Relaxed surfaces of ZnGeTeO6 (P42nm)

Miller indices refer to the conventional cell with roughly a = 4.6 Å, c = 9.0 Å. A slab's termination, or an adsorbate's site, needn't be the most stable one. Unless it was free, the lattice is the bulk crystal's, which may come from another functional.

A (103) slab (10 Ge, 60 O, 10 Te and 10 Zn atoms), relaxed in r2SCAN with the first 30 atoms held:
90
Lattice="4.5715 0 0 0 16.383 0 0 0 25.9015" pbc="T T F"
O 0.933 0.992 11.111
O 1.353 9.184 11.111
O 1.44 3.684 11.21
O 0.846 11.875 11.21
O 0.914 6.535 11.269
O 1.371 14.726 11.269
O 3.132 2.268 12.136
O 3.219 7.622 12.131
O 3.726 10.459 12.136
O 3.639 15.813 12.131
O 3.657 5.004 12.27
O 3.2 13.195 12.27
Ge 0 6.526 12.928
Ge 2.286 14.717 12.928
Zn 0 1.08 12.951
Te 2.286 3.81 12.95
Zn 2.286 9.272 12.951
Te 0 12.002 12.95
O 1.353 5.357 13.611
O 0.933 13.548 13.611
O 0.846 8.048 13.711
O 1.44 16.24 13.711
O 0.914 2.708 13.77
O 1.371 10.899 13.77
O 3.219 3.795 14.632
O 3.726 6.632 14.636
O 3.639 11.986 14.632
O 3.132 14.824 14.636
O 3.657 1.177 14.77
O 3.2 9.368 14.77
O 2.591 6.785 6.601
O 4.267 14.976 6.601
O 4.373 2.013 6.706
O 2.484 10.204 6.706
Zn 0.19 0.272 7.21
Zn 2.096 8.464 7.21
O 3.205 4.285 7.268
O 3.652 12.477 7.268
Ge 2.41 5.771 7.972
Ge 4.447 13.963 7.972
Te 4.549 3.234 8.072
Te 2.308 11.426 8.072
O 0.879 4.885 8.437
O 1.407 13.077 8.437
O 1.431 2.223 8.754
O 1.382 7.515 8.781
O 0.854 10.415 8.754
O 0.903 15.706 8.781
O 3.17 6.058 9.623
O 3.687 14.249 9.623
O 3.268 0.666 9.7
O 3.657 3.266 9.72
O 3.59 8.857 9.7
O 3.2 11.458 9.72
Ge 2.285 2.075 10.418
Te 2.292 7.654 10.428
Ge 0.001 10.267 10.418
Te 4.565 15.846 10.428
Zn 0.037 4.922 10.5
Zn 2.249 13.114 10.5
Ge 0.012 2.655 15.41
Zn 2.317 5.459 15.391
Ge 2.273 10.847 15.41
Zn 4.54 13.651 15.391
Te 2.287 0.021 15.485
Te 4.571 8.212 15.485
O 1.27 1.476 16.17
O 0.922 4.185 16.211
O 1.016 9.667 16.17
O 1.364 12.377 16.211
O 1.323 6.978 16.261
O 0.963 15.169 16.261
O 3.673 2.82 17.051
O 3.622 8.082 17.13
O 3.184 11.012 17.051
O 3.235 16.273 17.13
O 3.127 5.439 17.415
O 3.73 13.63 17.415
Te 0.041 4.382 17.883
Ge 2.176 6.991 17.867
Te 2.244 12.573 17.883
Ge 0.11 15.182 17.867
Zn 4.181 1.518 18.448
Zn 2.676 9.709 18.448
O 0.95 5.799 18.666
O 1.336 13.99 18.666
O 2.027 8.132 19.129
O 0.258 16.323 19.129
O 0.172 3.247 19.316
O 2.114 11.439 19.316
